Relaxed structures from a DFT study of Al substituting for Ni at the (110) twin boundary in MnP-type NiSi

They can include metastable forms and reference structures, such as a clean host or a free molecule. Learned potentials proposed many of the starting structures, and made any amorphous part.

A slab (1 Al, 71 Ni and 72 Si atoms), relaxed in r2SCAN with the first 24 atoms held:
144
Lattice="5.5689 6.1081 0 -5.5689 6.1081 0 0 0 37.12" pbc="T T F"
Si -1.821 2.359 17.306
Si -1.821 8.467 17.306
Ni 0.339 1.717 17.931
Ni -2.386 4.613 17.909
Ni 3.183 4.613 17.909
Ni 0.339 7.825 17.931
Si 1.032 3.9 18.268
Si 1.032 10.008 18.268
Si -3.737 6.305 18.835
Si 1.832 6.305 18.835
Ni -0.304 5.476 19.248
Ni -3.089 8.527 19.225
Ni 2.48 8.527 19.225
Ni -0.304 11.584 19.248
Si -0.96 3.261 19.644
Si -0.96 9.369 19.644
Si -1.754 6.962 20.218
Si 3.815 6.962 20.218
Ni -2.452 4.786 20.535
Ni 3.117 4.786 20.535
Ni 0.395 1.574 20.56
Ni 0.395 7.682 20.56
Si -4.607 5.432 21.175
Si 0.962 5.431 21.175
Si -1.467 5.548 6.399
Si 3.903 5.842 6.508
Ni 0.342 0.698 6.905
Ni 3.124 3.76 6.933
Ni -2.415 3.601 6.966
Ni 0.218 6.866 7.026
Si 1.02 8.963 7.131
Si 1.133 2.745 7.301
Si -3.721 5.32 7.533
Si 1.687 5.283 7.527
Ni 2.491 7.384 8.035
Ni -0.322 4.435 8.136
Ni -0.306 10.603 8.054
Si -1.217 6.802 8.669
Si 4.651 6.777 8.69
Si -1.898 9.091 8.911
Si -1.854 2.98 9.029
Ni 0.344 8.391 9.409
Ni 0.351 2.333 9.546
Ni -2.462 5.227 9.531
Ni 3.141 5.277 9.466
Si 0.965 4.568 9.986
Si 0.933 10.637 9.953
Si -3.65 7.007 10.334
Si 1.867 7.004 10.325
Ni 2.47 3.126 10.885
Ni -0.347 6.246 10.853
Ni 5.249 6.247 10.865
Ni 2.437 9.247 10.946
Si -0.95 2.39 11.423
Si -0.9 8.51 11.358
Si 3.718 4.85 11.746
Si -1.85 4.848 11.789
Ni 0.355 4.098 12.242
Ni -2.424 7.113 12.33
Ni 3.108 7.093 12.317
Ni 0.351 10.232 12.253
Si -4.616 6.385 12.765
Si 0.919 6.365 12.763
Si 1.861 2.703 13.168
Si 1.845 8.811 13.184
Ni -0.329 1.977 13.683
Ni -3.114 4.965 13.709
Ni 2.45 4.963 13.688
Ni -0.331 8.088 13.667
Si -0.928 10.348 14.142
Si -0.92 4.233 14.152
Si -1.83 6.66 14.603
Si 3.728 6.659 14.595
Ni -5.217 5.937 15.034
Ni 0.354 5.938 15.039
Ni -2.433 2.811 15.081
Ni -2.43 8.922 15.069
Si 0.947 2.056 15.613
Si 0.942 8.165 15.608
Si -3.681 4.533 15.969
Si 1.893 4.534 15.962
Ni -0.317 3.791 16.379
Ni -0.321 9.9 16.375
Ni -3.121 6.759 16.516
Ni 2.446 6.759 16.516
Si -0.886 6.076 17
Si 4.683 6.075 16.999
Si 1.892 3.038 21.461
Si 1.899 9.142 21.469
Ni -0.346 3.726 21.953
Ni -0.339 9.833 21.952
Ni -3.106 6.861 22.107
Ni 2.463 6.861 22.119
Si -0.893 1.498 22.511
Si -0.889 7.602 22.505
Si -1.841 5.13 22.865
Si 3.733 5.13 22.856
Ni -2.435 2.904 23.439
Ni -5.219 5.884 23.413
Ni 0.355 5.885 23.412
Ni -2.433 9.015 23.414
Si 0.951 3.623 23.855
Si 0.96 9.737 23.86
Si -3.724 7.325 24.328
Si 1.86 7.315 24.355
Ni -0.341 1.936 24.767
Ni -3.113 5.066 24.797
Ni 2.458 5.061 24.783
Ni -0.322 8.043 24.756
Si -0.939 5.799 25.311
Si 4.648 5.811 25.337
Si -1.831 9.461 25.647
Si -1.87 3.342 25.71
Ni 0.331 4.08 26.106
Ni 0.369 10.207 26.113
Ni -2.44 7.203 26.205
Ni 3.137 7.197 26.261
Si 0.91 1.82 26.721
Si 0.902 7.958 26.745
Si 1.803 5.51 27.032
Si -3.692 5.493 27.119
Ni 2.428 3.281 27.517
Ni -0.339 6.214 27.61
Ni 5.289 6.199 27.644
Ni 2.444 9.362 27.649
Si -0.93 3.99 28.046
Si -0.952 10.07 27.997
Si -1.878 7.686 28.417
Si 3.827 7.673 28.52
Ni 3.153 5.499 28.809
Ni 0.372 2.365 28.953
Ni -2.411 5.42 29.02
Ni 0.238 8.38 28.979
Si 1.125 6.225 29.477
Si -4.551 6.269 29.607
Si 1.986 3.818 29.838
Si 1.665 9.979 29.889
Ni -0.383 10.76 30.039
Ni -0.159 4.565 30.126
Ni 2.377 7.911 30.129
Ni -3.104 7.766 30.224
Si -1.505 3.015 30.693
Al -1.055 6.608 30.779
Si -1.419 9.072 30.957

A slab (1 Al, 71 Ni and 72 Si atoms), relaxed in r2SCAN with the first 24 atoms held:
144
Lattice="5.5689 6.1081 0 -5.5689 6.1081 0 0 0 37.12" pbc="T T F"
Si -1.821 2.359 17.306
Si -1.821 8.467 17.306
Ni 0.339 1.717 17.931
Ni -2.386 4.613 17.909
Ni 3.183 4.613 17.909
Ni 0.339 7.825 17.931
Si 1.032 3.9 18.268
Si 1.032 10.008 18.268
Si -3.737 6.305 18.835
Si 1.832 6.305 18.835
Ni -0.304 5.476 19.248
Ni -3.089 8.527 19.225
Ni 2.48 8.527 19.225
Ni -0.304 11.584 19.248
Si -0.96 3.261 19.644
Si -0.96 9.369 19.644
Si -1.754 6.962 20.218
Si 3.815 6.962 20.218
Ni -2.452 4.786 20.535
Ni 3.117 4.786 20.535
Ni 0.395 1.574 20.56
Ni 0.395 7.682 20.56
Si -4.607 5.432 21.175
Si 0.962 5.431 21.175
Si -1.677 5.712 6.491
Si 3.892 5.712 6.49
Ni 0.268 0.662 6.887
Ni -2.465 3.624 6.942
Ni 3.104 3.624 6.942
Ni 0.268 6.771 6.888
Si 0.973 2.78 7.088
Si 0.973 8.888 7.088
Si -3.853 5.215 7.542
Si 1.716 5.215 7.542
Ni -3.096 7.352 8.02
Ni 2.473 7.352 8.02
Ni -0.346 4.445 8.07
Ni -0.346 10.553 8.07
Si -0.965 6.737 8.691
Si 4.604 6.737 8.691
Si -1.859 2.966 8.977
Si -1.859 9.074 8.977
Ni 0.362 2.297 9.463
Ni -2.451 5.241 9.475
Ni 3.118 5.241 9.475
Ni 0.362 8.405 9.463
Si 0.936 4.533 9.973
Si 0.936 10.641 9.973
Si -3.679 6.99 10.335
Si 1.889 6.99 10.335
Ni 2.451 3.127 10.917
Ni -0.331 6.238 10.872
Ni 5.238 6.238 10.872
Ni 2.451 9.235 10.918
Si -0.925 2.392 11.378
Si -0.925 8.5 11.378
Si -1.856 4.841 11.763
Si 3.713 4.841 11.763
Ni 0.349 4.102 12.25
Ni -2.437 7.092 12.316
Ni 3.132 7.092 12.316
Ni 0.349 10.21 12.25
Si -4.626 6.368 12.77
Si 0.943 6.368 12.77
Si 1.857 2.695 13.176
Si 1.858 8.803 13.176
Ni -0.328 1.973 13.664
Ni -3.115 4.956 13.698
Ni 2.454 4.956 13.697
Ni -0.328 8.081 13.664
Si -0.922 4.231 14.151
Si -0.922 10.339 14.151
Si -1.835 6.656 14.596
Si 3.734 6.656 14.596
Ni -5.215 5.935 15.037
Ni 0.354 5.935 15.037
Ni -2.43 2.81 15.075
Ni -2.43 8.918 15.074
Si 0.942 2.055 15.607
Si 0.942 8.163 15.608
Si -3.677 4.532 15.966
Si 1.892 4.532 15.966
Ni -0.318 3.79 16.38
Ni -0.319 9.898 16.38
Ni -3.121 6.758 16.513
Ni 2.448 6.758 16.513
Si -0.886 6.076 16.999
Si 4.683 6.076 17
Si 1.893 3.038 21.468
Si 1.899 9.144 21.47
Ni -0.344 3.728 21.959
Ni -0.343 9.834 21.954
Ni -3.108 6.863 22.107
Ni 2.462 6.867 22.111
Si -0.896 1.504 22.509
Si -0.895 7.605 22.501
Si -1.839 5.135 22.862
Si 3.727 5.133 22.858
Ni -2.432 2.91 23.446
Ni -5.222 5.888 23.405
Ni 0.359 5.889 23.406
Ni -2.437 9.017 23.431
Si 0.965 9.741 23.849
Si 0.948 3.637 23.869
Si -3.747 7.333 24.317
Si 1.861 7.318 24.345
Ni -0.321 8.044 24.741
Ni -0.35 1.951 24.775
Ni -3.11 5.074 24.794
Ni 2.464 5.068 24.799
Si -0.925 5.797 25.309
Si 4.648 5.815 25.317
Si -1.884 3.353 25.728
Si -1.83 9.461 25.676
Ni 0.339 4.087 26.137
Ni 0.383 10.213 26.084
Ni -2.447 7.203 26.165
Ni 3.144 7.205 26.251
Si 0.894 1.839 26.732
Si 0.923 7.93 26.703
Si -3.698 5.493 27.124
Si 1.88 5.47 27.083
Ni 2.433 3.241 27.579
Ni -0.299 6.175 27.614
Ni 5.269 6.224 27.634
Ni 2.417 9.345 27.68
Si -0.88 10.103 27.958
Si -0.951 3.943 28.051
Si -1.897 7.611 28.328
Si 3.758 7.615 28.569
Ni 3.22 5.37 28.949
Ni 0.226 8.34 28.931
Ni 0.324 2.31 29.028
Ni -2.426 5.393 29.047
Si 1.176 6.213 29.452
Si -4.575 6.202 29.572
Si 1.833 3.797 29.923
Si 1.419 9.993 29.946
Ni -0.247 4.665 30.112
Ni -3.061 7.749 30.194
Ni 2.287 7.962 30.172
Al -1.299 9.523 30.395
Si -1.07 6.719 30.548
Si -1.628 3.121 30.635

A slab (72 Ni and 72 Si atoms), relaxed in r2SCAN with the first 24 atoms held:
144
Lattice="5.5689 6.1081 0 -5.5689 6.1081 0 0 0 37.12" pbc="T T F"
Si -1.821 2.359 17.306
Si -1.821 8.467 17.306
Ni 0.339 1.717 17.931
Ni -2.386 4.613 17.909
Ni 3.183 4.613 17.909
Ni 0.339 7.825 17.931
Si 1.032 3.9 18.268
Si 1.032 10.008 18.268
Si -3.737 6.305 18.835
Si 1.832 6.305 18.835
Ni -0.304 5.476 19.248
Ni -3.089 8.527 19.225
Ni 2.48 8.527 19.225
Ni -0.304 11.584 19.248
Si -0.96 3.261 19.644
Si -0.96 9.369 19.644
Si -1.754 6.962 20.218
Si 3.815 6.962 20.218
Ni -2.452 4.786 20.535
Ni 3.117 4.786 20.535
Ni 0.395 1.574 20.56
Ni 0.395 7.682 20.56
Si -4.607 5.432 21.175
Si 0.962 5.431 21.175
Si -1.679 5.713 6.491
Si 3.891 5.713 6.491
Ni 0.267 0.664 6.888
Ni -2.466 3.626 6.943
Ni 3.103 3.626 6.943
Ni 0.267 6.772 6.888
Si 0.972 2.781 7.088
Si 0.972 8.889 7.088
Si -3.855 5.217 7.543
Si 1.714 5.217 7.542
Ni -3.097 7.354 8.02
Ni 2.472 7.354 8.02
Ni -0.347 4.446 8.071
Ni -0.347 10.554 8.071
Si -0.967 6.738 8.692
Si 4.603 6.738 8.691
Si -1.86 2.967 8.978
Si -1.859 9.075 8.978
Ni 0.361 2.298 9.463
Ni -2.452 5.242 9.476
Ni 3.117 5.242 9.475
Ni 0.361 8.406 9.463
Si 0.935 4.534 9.973
Si 0.935 10.642 9.973
Si -3.68 6.991 10.335
Si 1.889 6.991 10.335
Ni 2.45 3.128 10.918
Ni -0.332 6.239 10.873
Ni 5.237 6.239 10.872
Ni 2.45 9.236 10.918
Si -0.926 2.392 11.378
Si -0.926 8.5 11.378
Si -1.857 4.842 11.763
Si 3.712 4.842 11.762
Ni 0.348 4.102 12.25
Ni -2.438 7.093 12.316
Ni 3.131 7.093 12.316
Ni 0.348 10.21 12.251
Si -4.627 6.368 12.77
Si 0.942 6.368 12.77
Si 1.857 2.696 13.176
Si 1.857 8.804 13.176
Ni -0.329 1.973 13.664
Ni -3.115 4.957 13.698
Ni 2.454 4.957 13.697
Ni -0.329 8.081 13.664
Si -0.923 4.231 14.151
Si -0.923 10.339 14.151
Si -1.835 6.656 14.596
Si 3.734 6.656 14.596
Ni -5.215 5.936 15.037
Ni 0.354 5.935 15.037
Ni -2.43 2.81 15.075
Ni -2.43 8.918 15.074
Si 0.942 2.055 15.607
Si 0.942 8.163 15.608
Si -3.677 4.532 15.966
Si 1.892 4.532 15.965
Ni -0.318 3.79 16.38
Ni -0.319 9.899 16.38
Ni -3.121 6.759 16.514
Ni 2.447 6.758 16.513
Si -0.886 6.076 16.999
Si 4.683 6.076 17
Si 1.898 3.036 21.472
Si 1.899 9.142 21.472
Ni -0.343 3.725 21.961
Ni -0.34 9.829 21.957
Ni -3.109 6.865 22.106
Ni 2.463 6.861 22.112
Si -0.894 1.502 22.512
Si -0.898 7.601 22.505
Si -1.846 5.13 22.866
Si 3.733 5.127 22.854
Ni -2.436 2.905 23.445
Ni -5.218 5.885 23.399
Ni 0.354 5.879 23.403
Ni -2.436 9.011 23.441
Si 0.948 3.627 23.872
Si 0.958 9.739 23.863
Si -3.743 7.323 24.324
Si 1.859 7.309 24.339
Ni -0.327 8.044 24.745
Ni -0.347 1.943 24.775
Ni -3.117 5.061 24.804
Ni 2.466 5.058 24.782
Si -0.93 5.795 25.309
Si 4.654 5.79 25.308
Si -1.883 3.338 25.722
Si -1.835 9.459 25.709
Ni 0.336 4.083 26.132
Ni 0.369 10.185 26.12
Ni -2.449 7.197 26.177
Ni 3.151 7.187 26.241
Si 0.899 1.845 26.748
Si 0.94 7.9 26.681
Si -3.709 5.489 27.123
Si 1.881 5.453 27.068
Ni 2.438 3.241 27.6
Ni -0.312 6.148 27.591
Ni 5.255 6.21 27.593
Ni 2.424 9.338 27.661
Si -0.957 3.948 28.048
Si -0.872 10.095 28.059
Si -1.897 7.617 28.35
Si 3.776 7.618 28.553
Ni 0.29 8.253 28.842
Ni 3.196 5.418 28.908
Ni 0.321 2.349 29.024
Ni -2.469 5.361 29.043
Si -4.645 6.153 29.538
Si 1.178 6.187 29.458
Si 1.348 9.922 29.896
Si 1.889 3.779 30.049
Ni -0.268 4.713 30.113
Ni -1.476 9.308 30.086
Ni -3.178 7.635 30.155
Ni 2.31 7.929 30.167
Si -1.056 6.866 30.526
Si -1.659 3.165 30.573
